Relaxed structures from a DFT study of an O vacancy near the interface of amorphous HfO2 on amorphous Al2O3

They can include metastable forms and reference structures, such as a clean host or a free molecule. Learned potentials proposed many of the starting structures, and made any amorphous part.

A periodic cell (Al104Hf80O315, charge +1, net moment 1 μB), relaxed in HSE06:
499
Lattice="11 11 0 -11 11 0 0 0 23.3476" pbc="T T T"
Al 3.32 18.17 0.016
O 0.764 4.504 0.157
O 0.759 15.522 0.151
Hf 0.057 6.551 0.256
Hf 1.186 9.511 0.324
Hf 0.041 17.556 0.252
Hf 1.185 20.501 0.346
Hf -6.343 13.285 0.425
Hf 4.702 13.307 0.434
O -1.334 3.071 0.546
O 3.761 5.425 0.491
O -8.607 11.17 0.521
O 2.406 11.177 0.5
O -1.341 14.078 0.504
O 3.775 16.458 0.513
O 7.14 7.248 0.606
O -3.847 7.263 0.594
Hf 8.152 12.848 0.814
Hf -2.863 12.859 0.782
Hf 4.515 9.987 0.944
Hf -6.493 10.012 0.984
O 1.742 7.602 1.135
O -0.952 8.223 1.143
Hf 8.052 8.936 1.069
Hf -2.935 8.953 1.067
O -0.955 19.231 1.147
O 1.745 18.617 1.161
O -6.58 7.83 1.334
O 4.418 7.802 1.307
O -2.422 11.003 1.444
O 8.581 10.983 1.443
O -3.542 4.977 1.583
O -3.553 15.953 1.567
O 0.986 1.947 1.663
O 1.004 12.952 1.672
O -4.686 9.83 1.786
O 6.308 9.82 1.785
Hf -5.663 5.815 1.873
Hf 5.33 5.798 1.854
O -5.97 14.732 1.949
O -0.827 5.622 1.994
O -6.624 12.121 1.978
O 4.382 12.149 1.987
O 5.059 14.752 1.957
O -0.832 16.631 1.998
Hf 0.076 3.767 2.177
Hf 0.07 14.774 2.154
O 0.863 9.874 2.324
O 0.848 20.883 2.341
O -7.604 9.928 2.638
O 3.412 9.922 2.597
O 7.03 12.748 2.593
O -3.975 12.755 2.585
Hf -8.674 11.723 2.743
Hf 2.349 11.723 2.741
Hf 2.884 7.988 3.046
O 1.629 4.417 3.078
Hf -0.358 8.376 3.147
O -2.561 9.044 3.15
O 1.617 15.423 3.074
Hf 2.879 18.991 3.07
O 8.432 9.037 3.152
Hf -0.366 19.371 3.151
Hf -2.576 5.262 3.325
O 3.879 6.261 3.3
Hf -2.582 16.259 3.306
O 3.881 17.266 3.315
Hf -3.611 10.899 3.36
Hf 7.382 10.886 3.366
O -1.46 3.488 3.545
O -4.406 6.459 3.492
O -1.464 14.487 3.527
O -4.407 17.451 3.478
O 1.155 7.222 3.677
Hf -5.711 13.626 3.665
Hf 5.29 13.626 3.668
O 1.148 18.223 3.698
O -7.517 12.816 4.124
O 3.485 12.818 4.133
O -1.589 6.964 4.169
O -1.594 17.96 4.17
O -3.91 3.958 4.332
O -3.911 14.959 4.328
O 1.266 11.849 4.437
O -9.747 11.865 4.441
O -2.031 11.575 4.467
O 8.963 11.569 4.47
Hf 2.618 5.147 4.627
O -6.48 15.228 4.609
O 4.519 15.227 4.614
Hf 2.614 16.14 4.625
Hf -3.539 7.931 4.728
Hf 7.458 7.921 4.728
O -4.642 9.745 4.706
O 6.352 9.74 4.707
O -7.769 8.523 4.944
O 3.236 8.534 4.916
O -0.248 9.168 4.979
O -0.254 20.166 4.983
O -4.538 12.554 5.141
O 6.457 12.552 5.143
Hf -2.608 13.514 5.057
Hf 8.384 13.509 5.063
Hf -0.233 11.117 5.483
Hf 10.762 11.114 5.487
O 1.908 3.508 5.583
O 1.908 14.504 5.583
Hf -5.281 5.551 5.653
O -3.251 6.039 5.748
Hf -5.279 16.544 5.651
O -3.254 17.038 5.75
O -5.232 7.582 5.863
O 5.759 7.574 5.852
O 1.323 6.056 6.038
Hf -6.353 9.277 6.016
Hf 4.642 9.271 6.011
O 1.329 17.05 6.044
O -0.941 5.09 6.145
Hf -0.485 7.181 6.084
O -6.819 11.26 6.086
O 4.181 11.254 6.086
Hf -8.371 12.619 6.089
Hf 2.631 12.618 6.095
O -0.937 16.089 6.144
Hf -0.473 18.177 6.078
O -0.722 2.077 6.19
O -2.431 8.606 6.22
O 8.56 8.607 6.217
O -0.718 13.078 6.185
O 3.81 5.866 6.459
O 3.812 16.874 6.457
O -9.59 11.017 6.82
O 1.41 11.019 6.823
O -2.894 3.171 6.92
O -2.889 14.174 6.915
Hf 0.637 4.117 7.022
O -6.65 13.807 7
O 4.355 13.802 7.011
Hf 0.644 15.124 7.028
Hf -5.348 12.232 7.193
Hf 5.648 12.225 7.198
O 0.904 8.206 7.31
O 0.913 19.204 7.311
O -1.1 10.624 7.41
O 9.902 10.622 7.412
O -4.723 5.001 7.527
Hf -2.573 5.11 7.491
O -3.271 11.817 7.513
O 7.729 11.813 7.51
O -4.72 16.004 7.527
Hf -2.568 16.111 7.488
Hf 2.535 6.954 7.649
Hf -3.072 9.83 7.588
Hf 7.929 9.826 7.589
Hf 2.549 17.958 7.648
O -5.112 10.107 7.677
O 5.887 10.098 7.678
O 1.608 2.413 7.836
O -7.295 8.69 7.833
O 3.701 8.681 7.826
O 1.61 13.416 7.837
O -1.421 6.93 7.861
O -1.415 17.934 7.853
Hf -1.578 1.797 8.093
Hf -1.574 12.796 8.089
O -0.929 3.801 8.429
O 1.527 5.309 8.39
Hf 0.644 9.939 8.361
O -0.923 14.8 8.424
O 1.518 16.331 8.4
Hf 0.648 20.937 8.361
Hf -6.119 15.025 8.622
Hf 4.895 15.015 8.641
O -7.113 11.779 8.675
O 3.882 11.765 8.669
O 6.005 13.337 8.943
O -4.998 13.357 8.929
O 4.132 5.89 9.317
O 4.143 16.88 9.324
O -0.003 0.806 9.375
O -2.617 9.23 9.38
O 8.4 9.236 9.38
Hf -6.707 9.915 9.42
Hf 4.294 9.902 9.413
O 0.004 11.805 9.373
O -2.618 5.475 9.543
O -2.605 16.478 9.539
Hf -8.769 12.645 9.612
Hf 2.234 12.643 9.611
O 3.193 3.502 9.69
O -8.869 10.335 9.739
O 2.131 10.322 9.739
O 3.19 14.503 9.682
Hf -1.582 7.329 9.871
O 2.193 7.292 9.895
O -0.019 8.687 9.915
Hf -1.564 18.326 9.865
O 2.245 18.302 9.919
O 0.004 19.68 9.917
O -2.118 2.178 10.008
O 5.808 8.444 10.02
O -5.206 8.451 10.027
O -2.115 13.176 10.002
Hf 2.204 5.233 10.285
Hf 2.21 16.23 10.287
O -5.137 10.941 10.426
O 5.858 10.924 10.432
Hf -1.413 4.058 10.533
Hf -1.4 15.052 10.527
O 0.782 3.82 10.576
O 0.793 14.813 10.574
O -5.371 14.984 10.797
O 5.626 14.963 10.807
Hf -6.454 7.13 10.877
Hf 4.576 7.115 10.876
Hf -5.401 12.892 10.873
Hf 5.617 12.873 10.892
O -0.5 6.055 11.03
O -0.475 17.052 11.019
Hf -3.748 9.603 11.08
Hf 7.264 9.598 11.076
O -7.363 8.948 11.231
O 3.635 8.916 11.212
O 3.729 12.494 11.247
Hf -0.793 0.849 11.298
Hf 1.521 8.863 11.324
Hf -0.788 11.842 11.301
O -7.279 12.488 11.255
Hf 1.529 19.882 11.342
O -2.631 7.864 11.506
O -2.615 18.861 11.496
O 1.293 1.459 11.584
O 1.302 12.457 11.58
O -2.734 11.263 11.775
O 8.263 11.268 11.774
O 3.212 5.966 12.002
O -4.859 6.475 12.04
O 6.165 6.483 12.035
O 3.214 16.952 12.016
O -0.825 2.699 12.13
O -2.755 4.426 12.065
Al -4.487 4.732 12.075
O 0.016 10.116 12.109
O -0.819 13.697 12.116
O -2.734 15.431 12.056
Al -4.463 15.737 12.06
O 0 21.121 12.111
Al 0.878 3.184 12.232
Al 0.882 14.179 12.232
Al -8.256 12.213 12.736
Al 2.756 12.216 12.73
O -4.517 13.075 12.691
O 6.491 13.064 12.716
Al -0.259 6.27 12.78
O 1.115 7.443 12.828
Al -0.247 17.268 12.771
O 1.12 18.446 12.829
Al -3.519 7.315 12.98
O -4.171 9.079 13.008
O 6.868 9.084 13.01
Al -3.492 18.317 12.979
O 0.637 4.776 13.12
O 0.644 15.772 13.118
O -8.862 10.461 13.233
O 2.147 10.488 13.249
Al -2.864 12.326 13.326
Al 8.134 12.312 13.338
O 2.247 2.919 13.363
O 2.243 13.906 13.372
O -1.936 6.325 13.586
Al 2.739 6.624 13.617
O 4.278 11.653 13.64
O -1.92 17.332 13.572
Al 2.732 17.609 13.627
O -6.747 11.648 13.659
O -1.158 11.732 13.683
O 9.829 11.722 13.703
O -4.427 4.559 13.872
Al -10.652 10.665 13.876
Al 0.356 10.671 13.877
O -4.403 15.591 13.856
Al -2.634 4.525 13.976
O -7.453 8.188 14.006
O 3.539 8.211 14.002
Al -2.615 15.538 13.976
Al -5.361 12.546 14.182
Al 5.658 12.53 14.21
O -2.363 2.794 14.312
Al -7.415 10.02 14.272
Al 3.599 10.038 14.27
O -2.357 13.803 14.295
O 4.39 5.876 14.465
O 7.04 11.45 14.543
O -3.973 11.469 14.521
O 4.374 16.837 14.506
Al 1.525 4.097 14.674
O -4.25 7.289 14.746
Al -4.174 9.706 14.667
Al 6.85 9.681 14.681
Al 1.518 15.094 14.683
O 6.768 7.33 14.753
O 0.881 1.206 14.873
Al -0.763 2.117 14.9
O 0.871 12.199 14.909
Al -0.769 13.113 14.914
Al -6.108 7.508 15.021
Al 4.89 7.537 15.013
O 1.969 5.842 15.068
Al -5.607 15.614 15.117
O 1.947 16.846 15.077
O -0.177 9.633 15.213
Al 5.383 15.574 15.15
O -0.177 20.649 15.231
O -5.827 9.5 15.305
O 5.184 9.497 15.299
O -0.162 3.807 15.353
O -5.763 13.802 15.381
O -0.164 14.808 15.36
O 5.294 13.747 15.465
O -2.777 9.173 15.617
O 8.227 9.201 15.689
O -2.57 5.176 15.816
O -7.921 10.829 15.791
O 3.138 10.87 15.788
O -2.568 16.206 15.803
Al -2.794 7.305 15.878
Al -2.783 18.308 15.901
O 2.404 3.201 15.989
Al -8.806 12.358 16.032
Al 2.206 12.368 16.035
O 2.419 14.209 15.987
O -1.026 7.068 16.219
O -1.017 18.09 16.223
Al -1.679 10.42 16.343
O -1.345 12.213 16.323
Al -0.751 5.181 16.425
Al 9.352 10.441 16.383
O 9.721 12.241 16.356
Al -0.75 16.188 16.443
Al 0.044 8.453 16.503
Al 0.061 19.462 16.516
O -6.697 7.331 16.684
O 4.278 7.314 16.672
Al 2.314 6.279 16.795
Al 2.284 17.261 16.811
O -5.158 15.895 16.869
O 5.859 15.852 16.896
Al -6.657 10.324 17.007
Al 4.354 10.326 17.024
Al -5.472 13.405 17.143
O 1.611 7.92 17.154
Al 5.586 13.373 17.242
O 1.631 18.93 17.16
Al -3.377 4.703 17.346
O 0.749 5.485 17.329
Al -3.372 15.698 17.337
O -5.679 11.731 17.352
O -3.741 13.875 17.363
O 0.733 16.513 17.356
O -3.648 7.165 17.474
O 5.419 11.679 17.48
O 7.338 13.862 17.53
O -3.651 18.149 17.478
O -0.664 9.694 17.63
O -2.992 11 17.586
Al -2.476 12.674 17.555
Al 8.668 12.713 17.639
O 8.103 11.061 17.694
O 2.516 12.557 17.744
O -0.598 20.732 17.655
Al 2.508 3.408 17.775
Al -5.394 7.629 17.808
Al 5.604 7.606 17.791
O -8.553 12.575 17.76
Al 2.55 14.39 17.779
O 3.171 5.177 17.919
O 3.195 16.166 17.894
O -1.381 4.381 17.971
O -5.496 9.345 18.029
O 5.511 9.315 17.993
O -1.403 15.411 17.956
O -8.051 10.109 18.221
O 2.95 10.081 18.194
Al 4.892 4.984 18.435
O -6.604 14.169 18.366
O 4.426 14.157 18.421
Al 4.893 15.98 18.457
Al 6.806 10.342 18.627
Al 2.103 8.67 18.682
Al -4.157 10.301 18.661
Al 2.12 19.678 18.685
O 1.176 14.542 18.944
O 1.163 3.504 18.987
Al 0.191 5.071 18.993
Al 0.172 16.041 19.028
O -3.374 5.189 19.077
O -1.858 13.071 19.127
O -3.383 16.156 19.078
O -1.566 2.065 19.237
O -5.694 6.586 19.161
O 5.299 6.582 19.155
Al -0.32 10.385 19.23
Al 2.678 11.518 19.248
Al -8.355 11.561 19.236
Al -2.985 7.035 19.26
Al -2.995 18.025 19.26
Al -0.269 21.398 19.267
O -1.268 6.855 19.523
O -3.339 8.912 19.46
O 7.607 8.927 19.453
O 0.851 11.64 19.538
O -1.282 17.96 19.52
Al -2.21 3.924 19.587
O -10.132 11.731 19.625
Al -2.188 14.861 19.584
O 0.661 8.99 19.671
O 0.714 20.026 19.711
O -7.938 7.947 19.945
O 3.042 7.926 19.938
O 1.116 6.25 19.956
O 1.116 17.276 19.96
Al 0.269 2.397 20.058
O 6.712 11.437 20.107
O -4.316 11.462 20.072
Al 0.991 13.31 20.196
O -5.68 15.437 20.238
O 2.742 13 20.287
Al -7.064 14.203 20.303
O 5.34 15.456 20.261
O -1.561 10.802 20.382
O 9.476 10.791 20.415
Al 3.962 14.225 20.39
O -0.712 4.124 20.545
Al 0.01 7.555 20.462
O 3.778 10.656 20.523
Al -2.747 12.301 20.508
Al 8.272 12.254 20.539
O -0.734 15.231 20.547
Al 0.011 18.581 20.467
O -7.333 10.781 20.585
O 7.772 13.999 20.706
Al 2.701 6.3 20.761
O -3.21 14.048 20.815
Al 2.694 17.33 20.784
Al 5.735 6.104 20.945
Al -5.268 6.121 20.964
O -3.757 7.055 20.962
O -3.757 18.042 20.962
O 2.949 4.491 21.079
Al -7.065 8.939 21.141
Al 3.969 8.898 21.128
O 2.976 15.551 21.116
Al -3.776 8.789 21.163
Al 7.231 8.78 21.162
Al -5.749 11.349 21.229
Al 5.273 11.324 21.252
O -5.383 9.438 21.421
O -6.021 13.252 21.384
O 5.059 13.259 21.408
O 5.641 9.395 21.544
Al -4.66 14.5 21.602
Al 6.382 14.496 21.6
O -6.674 6.983 21.71
O 4.315 6.952 21.685
O 0.412 2.389 21.877
O 0.487 13.423 21.911
Al -1.481 10.662 22.129
O 0.062 8.066 22.166
Al 9.529 10.645 22.17
O 0.074 19.102 22.178
O -4.536 5.109 22.341
O -2.531 12.054 22.285
O 8.5 12.062 22.299
O -4.579 16.111 22.349
Al -0.612 3.865 22.419
O 1.942 6.327 22.404
O 8.357 9.343 22.421
O -2.655 9.356 22.414
Al -0.619 14.879 22.358
O 1.944 17.364 22.429
O -1.546 5.508 22.7
O -1.554 16.544 22.718
O -7.874 8.984 22.783
O 3.118 8.964 22.764
Al 2.5 4.548 22.864
O 0.06 10.944 22.873
O -10.934 10.963 22.903
Al 2.51 15.585 22.893
O -5.842 11.4 23.011
O 5.175 11.417 23.028
O -4.428 13.725 23.25
O -8.208 13.775 23.171
O 2.839 13.824 23.224
Al 1.301 1.539 23.258
Al -3.207 5.724 23.337
Al 3.308 7.144 23.344
Al 1.364 12.582 23.281
O 6.633 13.746 23.259
Al -3.225 16.719 23.321

A periodic cell (Al104Hf80O315), relaxed in HSE06:
499
Lattice="11 11 0 -11 11 0 0 0 23.3476" pbc="T T T"
Al 3.31 7.164 0.015
Al 3.309 18.171 0.022
O 0.758 15.525 0.147
O 0.757 4.526 0.168
Hf 0.042 17.562 0.234
Hf 0.042 6.562 0.251
Hf 1.196 9.517 0.331
Hf 1.189 20.513 0.348
Hf -6.304 13.275 0.444
Hf 4.702 13.289 0.43
O -1.308 3.061 0.493
O 3.755 5.457 0.534
O -8.587 11.178 0.542
O 2.412 11.185 0.512
O -1.333 14.077 0.504
O 3.759 16.463 0.527
O -3.865 7.272 0.599
O 7.146 7.273 0.567
Hf -2.846 12.848 0.778
Hf 8.177 12.84 0.792
Hf -6.482 9.994 0.993
Hf 4.522 9.992 0.963
Hf 8.073 8.946 1.067
Hf -2.933 8.952 1.078
O -0.937 19.24 1.143
O 1.743 7.626 1.16
O -0.955 8.228 1.153
O 1.743 18.619 1.159
O -6.581 7.829 1.336
O 4.425 7.819 1.329
O -2.421 10.994 1.453
O 8.594 10.984 1.464
O -3.54 4.989 1.584
O -3.551 15.987 1.556
O 0.994 1.947 1.704
O 1.003 12.956 1.675
O -4.683 9.819 1.813
O 6.322 9.822 1.786
Hf -5.655 5.809 1.859
Hf 5.335 5.805 1.864
O -0.83 5.634 2.013
O -6.596 12.125 2.01
O 4.4 12.135 1.991
O -5.947 14.741 1.955
O 5.056 14.747 1.954
O -0.824 16.643 1.997
Hf 0.077 14.782 2.148
Hf 0.072 3.782 2.159
O 0.855 9.893 2.33
O 0.864 20.872 2.349
O 3.408 9.927 2.615
O -3.956 12.761 2.59
O 7.056 12.754 2.603
O -7.585 9.927 2.652
Hf 2.35 11.728 2.745
Hf -8.649 11.724 2.766
O 1.623 4.427 3.078
Hf 2.888 7.992 3.059
Hf -0.351 8.382 3.149
O 1.624 15.421 3.071
Hf 2.887 18.989 3.07
Hf -0.352 19.353 3.148
O -2.553 9.049 3.161
O 8.444 9.027 3.151
Hf -2.571 5.269 3.324
O 3.888 6.269 3.32
Hf -2.575 16.267 3.292
O 3.891 17.268 3.317
Hf -3.608 10.902 3.366
Hf 7.396 10.888 3.358
O -1.464 3.486 3.528
O -4.405 6.464 3.492
O -1.458 14.496 3.522
O -4.398 17.46 3.482
O 1.158 7.229 3.697
Hf -5.702 13.628 3.668
Hf 5.299 13.629 3.664
O 1.164 18.206 3.7
O -7.513 12.829 4.139
O 3.49 12.821 4.13
O -1.584 6.973 4.175
O -1.588 17.955 4.176
O -3.911 3.961 4.331
O -3.903 14.968 4.324
O 1.27 11.857 4.441
O -2.026 11.581 4.471
O 8.97 11.562 4.476
O -9.728 11.849 4.458
Hf 2.619 5.143 4.627
O -6.475 15.23 4.613
O 4.519 15.226 4.611
Hf 2.615 16.147 4.621
Hf -3.533 7.933 4.731
Hf 7.464 7.926 4.73
O 6.361 9.743 4.707
O -4.632 9.752 4.722
O -7.765 8.519 4.948
O 3.235 8.54 4.93
O -0.244 9.174 4.984
O -0.243 20.157 4.979
O -4.533 12.561 5.142
O 6.459 12.558 5.15
Hf -2.601 13.523 5.051
Hf 8.389 13.507 5.05
Hf -0.228 11.122 5.486
Hf 10.767 11.106 5.49
O 1.909 3.507 5.586
Hf -5.277 5.552 5.641
O 1.909 14.51 5.582
O -3.247 6.039 5.741
Hf -5.277 16.551 5.653
O -3.256 17.049 5.763
O -5.228 7.583 5.866
O 5.76 7.58 5.854
O 1.333 6.054 6.045
Hf -6.351 9.276 6.02
Hf 4.648 9.279 6.013
O 1.33 17.052 6.047
O -0.933 5.092 6.135
Hf -0.471 7.184 6.079
O -6.817 11.259 6.085
O 4.182 11.26 6.088
Hf -8.37 12.62 6.103
Hf 2.634 12.625 6.095
O -0.937 16.093 6.146
Hf -0.474 18.18 6.086
O -0.719 2.072 6.181
O -2.427 8.604 6.225
O 8.569 8.61 6.219
O -0.714 13.086 6.184
O 3.815 5.866 6.466
O 3.816 16.869 6.459
O -9.589 11.016 6.834
O 1.411 11.024 6.827
O -2.886 3.173 6.908
O -2.888 14.178 6.91
Hf 0.641 4.128 7.025
O -6.652 13.806 7.002
O 4.35 13.806 7.004
Hf 0.643 15.127 7.026
Hf -5.348 12.233 7.192
Hf 5.653 12.232 7.194
O 0.916 8.209 7.313
O 0.914 19.204 7.317
O -1.099 10.629 7.409
O 9.903 10.62 7.411
O -4.718 5.002 7.515
Hf -2.568 5.111 7.481
O -3.271 11.821 7.511
O 7.732 11.817 7.513
O -4.721 16.001 7.527
Hf -2.57 16.114 7.49
Hf -3.072 9.834 7.584
Hf 7.929 9.83 7.59
Hf 2.548 6.957 7.656
O -5.113 10.111 7.679
O 5.888 10.108 7.676
Hf 2.552 17.956 7.651
O 1.601 2.42 7.839
O -7.295 8.691 7.834
O 3.706 8.689 7.829
O 1.607 13.422 7.837
O -1.407 6.927 7.854
O -1.415 17.936 7.86
Hf -1.572 1.798 8.085
Hf -1.574 12.8 8.087
O -0.927 3.804 8.421
O 1.517 5.327 8.4
Hf 0.644 9.94 8.363
O -0.925 14.804 8.425
O 1.515 16.332 8.402
Hf 0.644 20.935 8.369
Hf -6.119 15.026 8.626
Hf 4.89 15.026 8.625
O -7.125 11.781 8.671
O 3.879 11.779 8.675
O -5.001 13.353 8.929
O 6.004 13.351 8.931
O 4.13 5.889 9.315
O 4.134 16.888 9.312
O -0.006 0.805 9.373
O -2.615 9.231 9.373
O 8.39 9.236 9.381
Hf -6.716 9.919 9.421
Hf 4.286 9.915 9.418
O -0.002 11.809 9.372
O -2.616 5.48 9.531
O -2.614 16.48 9.539
Hf -8.781 12.648 9.615
Hf 2.224 12.649 9.615
O 3.188 3.504 9.686
O -8.874 10.335 9.744
O 2.127 10.332 9.74
O 3.193 14.505 9.681
Hf -1.575 7.329 9.865
O 2.226 7.301 9.915
O -0.008 8.682 9.915
Hf -1.574 18.329 9.872
O 2.244 18.304 9.922
O -0.002 19.675 9.922
O -2.122 2.18 9.996
O -5.212 8.454 10.02
O 5.792 8.452 10.018
O -2.12 13.179 9.998
Hf 2.201 5.231 10.29
Hf 2.208 16.229 10.288
O -5.147 10.939 10.426
O 5.851 10.935 10.428
Hf -1.416 4.058 10.525
Hf -1.407 15.056 10.526
O 0.785 3.811 10.569
O 0.793 14.81 10.573
O -5.378 14.981 10.791
O 5.621 14.976 10.791
Hf -6.462 7.135 10.873
Hf 4.547 7.13 10.875
Hf -5.408 12.889 10.875
Hf 5.595 12.886 10.879
O -0.491 6.051 11.02
O -0.486 17.049 11.02
Hf -3.752 9.599 11.072
Hf 7.247 9.6 11.077
O 3.633 8.942 11.225
O -7.366 8.952 11.232
Hf -0.809 0.849 11.3
Hf 1.52 8.879 11.345
Hf -0.801 11.847 11.299
O -7.29 12.491 11.251
O 3.713 12.496 11.254
Hf 1.521 19.884 11.352
O -2.631 7.862 11.495
O -2.628 18.865 11.501
O 1.281 1.455 11.581
O 1.287 12.455 11.583
O -2.747 11.266 11.765
O 8.244 11.272 11.766
O -2.757 4.432 12.047
O 3.209 5.955 12.01
O -4.861 6.485 12.025
O 6.147 6.489 12.024
O -2.748 15.43 12.046
O 3.209 16.951 12.012
O -0.835 2.706 12.112
Al -4.486 4.743 12.057
O -0.007 10.115 12.104
O -0.829 13.703 12.112
Al -4.476 15.745 12.052
O -0.015 21.115 12.105
Al 0.867 3.181 12.229
Al 0.873 14.181 12.233
Al -8.267 12.211 12.731
Al 2.737 12.211 12.735
O -4.529 13.068 12.69
O 6.464 13.07 12.7
Al -0.259 6.267 12.775
O 1.112 7.442 12.826
Al -0.255 17.267 12.775
O 1.114 18.442 12.828
Al -3.518 7.315 12.975
O -4.165 9.08 12.999
O 6.839 9.084 13.007
Al -3.513 18.318 12.982
O 0.634 4.772 13.114
O 0.635 15.77 13.119
O -8.878 10.462 13.218
O 2.127 10.465 13.225
Al -2.879 12.321 13.322
Al 8.114 12.322 13.327
O 2.229 2.904 13.363
O 2.232 13.906 13.371
O -1.937 6.326 13.568
Al 2.74 6.608 13.631
O -1.93 17.327 13.567
Al 2.735 17.604 13.632
O -6.76 11.645 13.652
O 4.244 11.646 13.655
O -1.172 11.731 13.671
O 9.822 11.733 13.671
O -4.415 15.597 13.845
O -4.426 4.588 13.852
Al 0.339 10.665 13.874
Al 0.33 21.665 13.873
Al -2.637 4.535 13.97
O -7.469 8.194 13.999
O 3.531 8.2 14.002
Al -2.628 15.537 13.968
Al -5.372 12.537 14.183
Al 5.624 12.541 14.198
O -2.375 2.802 14.287
Al -7.432 10.018 14.259
Al 3.572 10.023 14.27
O -2.37 13.801 14.287
O 4.374 5.874 14.479
O -3.981 11.459 14.514
O 7.016 11.464 14.524
O 4.364 16.866 14.484
Al 1.51 4.081 14.68
O -4.252 7.298 14.741
O 6.751 7.306 14.747
Al -4.169 9.694 14.664
Al 6.831 9.697 14.674
Al 1.508 15.082 14.687
O 0.852 1.19 14.893
Al -0.789 2.11 14.908
O 0.859 12.194 14.894
Al -0.784 13.108 14.908
Al -6.114 7.529 15.019
Al 4.887 7.537 15.022
O 1.95 5.829 15.074
Al -5.608 15.62 15.12
Al 5.379 15.611 15.125
O 1.94 16.834 15.079
O -0.184 9.626 15.21
O -0.19 20.63 15.212
O -0.176 3.798 15.349
O -5.83 9.497 15.285
O 5.172 9.498 15.296
O -5.764 13.809 15.36
O 5.216 13.803 15.385
O -0.179 14.801 15.356
O -2.778 9.164 15.621
O 8.224 9.172 15.631
O -2.582 5.189 15.801
O -7.941 10.799 15.779
O 3.067 10.811 15.786
O -2.578 16.202 15.795
Al -2.794 7.283 15.883
Al -2.795 18.296 15.894
O 2.397 3.181 15.979
Al -8.816 12.335 16.034
Al 2.185 12.342 16.043
O 2.391 14.194 15.996
O -1.021 7.063 16.208
O -1.026 18.086 16.226
Al -1.677 10.402 16.347
O -1.361 12.198 16.312
O 9.622 12.21 16.312
Al -0.759 5.169 16.443
Al 9.323 10.415 16.358
Al -0.769 16.18 16.44
Al 0.049 8.443 16.502
Al 0.052 19.465 16.515
O -6.685 7.352 16.683
O 4.303 7.35 16.683
Al 2.268 6.248 16.811
Al 2.247 17.25 16.816
O -5.148 15.896 16.866
O 5.836 15.887 16.876
Al -6.639 10.294 16.973
Al 4.346 10.303 17.004
Al -5.478 13.393 17.118
O 1.615 7.91 17.153
Al 5.493 13.405 17.156
O 1.621 18.924 17.156
Al -3.381 4.663 17.332
O -5.692 11.722 17.285
O 5.29 11.733 17.329
O -3.743 13.85 17.347
Al -3.374 15.667 17.329
O 0.728 5.48 17.356
O 7.234 13.853 17.352
O 0.705 16.502 17.363
O -3.64 7.151 17.481
O -3.641 18.158 17.491
O -0.648 9.691 17.628
O -2.981 10.973 17.606
O 8.007 10.966 17.603
Al 8.487 12.648 17.553
Al -2.485 12.65 17.555
O -0.604 20.755 17.639
O -8.531 12.547 17.749
Al 2.559 3.389 17.761
Al -5.376 7.621 17.808
Al 5.612 7.61 17.811
O 2.468 12.551 17.752
Al 2.52 14.389 17.787
O -1.401 4.375 17.947
O 3.192 5.173 17.889
O -1.433 15.387 17.942
O 3.176 16.179 17.896
O -5.46 9.34 18.01
O 5.534 9.332 18.028
O -8.002 10.075 18.207
O 2.96 10.066 18.204
O -6.588 14.151 18.326
Al 4.894 4.949 18.449
O 4.394 14.174 18.408
Al 4.886 15.987 18.444
Al 2.116 8.652 18.684
Al -4.121 10.248 18.69
Al 6.883 10.239 18.702
Al 2.13 19.672 18.68
O 1.215 3.535 18.971
Al 0.171 5.021 19.038
O 1.152 14.551 18.96
Al 0.132 16.055 19.043
O -1.889 2.052 19.114
O -3.379 5.123 19.068
O -1.861 13.048 19.125
O -3.407 16.119 19.076
O -5.689 6.585 19.169
O 5.314 6.56 19.164
Al -0.304 10.373 19.232
Al -8.235 11.533 19.231
Al 2.687 11.508 19.248
Al -0.233 21.437 19.248
Al -2.99 6.968 19.268
Al -2.99 17.965 19.272
O -1.277 6.897 19.516
O -3.35 8.859 19.494
O 7.67 8.859 19.512
O -1.266 17.864 19.508
Al -2.17 3.837 19.582
O 0.859 11.628 19.563
Al -2.205 14.829 19.58
O 0.681 8.986 19.673
O -10.016 11.654 19.654
O 0.69 20.001 19.666
O 3.056 7.916 19.947
O 1.118 6.252 19.96
O 1.117 17.261 19.967
O 3.056 18.939 19.953
O -4.3 11.424 20.083
O 6.718 11.421 20.093
Al 1.003 13.304 20.199
Al 1.231 2.331 20.257
O 2.755 12.998 20.28
O -5.738 15.399 20.254
O 5.353 15.443 20.262
O -1.555 10.777 20.378
O 9.501 10.816 20.383
Al -7.168 14.107 20.376
Al 3.978 14.221 20.386
Al 0.009 18.571 20.445
Al 0.007 7.554 20.457
O 3.788 10.649 20.532
Al -2.741 12.276 20.509
Al 8.277 12.287 20.52
O -0.734 4.245 20.55
O -7.241 10.71 20.568
O -0.765 15.219 20.551
Al 2.685 6.301 20.788
O -3.231 14.018 20.805
Al 2.691 17.323 20.783
Al 5.708 6.071 20.949
O 7.846 14.045 20.858
Al -5.28 6.098 20.976
O -3.744 6.992 20.991
O -3.75 17.978 20.987
O 2.93 4.504 21.147
Al -7.031 8.906 21.149
Al 3.981 8.891 21.134
O 2.99 15.548 21.121
Al -3.755 8.728 21.198
Al 7.248 8.713 21.214
Al 5.292 11.31 21.246
Al -5.705 11.31 21.262
O -6.01 13.215 21.417
O 5.075 13.253 21.412
O -5.346 9.39 21.497
O 5.664 9.373 21.532
Al -4.682 14.478 21.587
Al 6.393 14.498 21.633
O -6.678 6.98 21.715
O 4.316 6.951 21.706
O 0.556 2.44 21.914
O 0.494 13.429 21.91
Al -1.462 10.639 22.124
Al 9.554 10.642 22.127
O 0.067 8.088 22.168
O 0.068 19.097 22.157
Al -0.604 3.879 22.345
O -2.513 12.034 22.285
O 8.481 12.016 22.298
O -4.6 5.106 22.398
O 1.938 6.357 22.435
O -2.628 9.332 22.427
O 8.397 9.325 22.418
Al -0.622 14.878 22.355
O -4.608 16.084 22.356
O 1.942 17.361 22.428
O -1.554 5.542 22.731
O -1.558 16.543 22.717
O -7.875 8.985 22.786
O 3.133 8.974 22.777
Al 2.502 4.571 22.919
O -10.925 10.972 22.904
O 0.07 10.955 22.877
Al 2.513 15.582 22.895
O -5.806 11.382 23.042
O 5.175 11.399 23.022
O 2.839 13.822 23.228
Al 1.346 1.567 23.316
Al -3.224 5.737 23.327
Al 1.361 12.582 23.283
O -4.399 13.722 23.255
O 6.627 13.733 23.292
O -8.167 13.809 23.261
Al -3.241 16.73 23.289
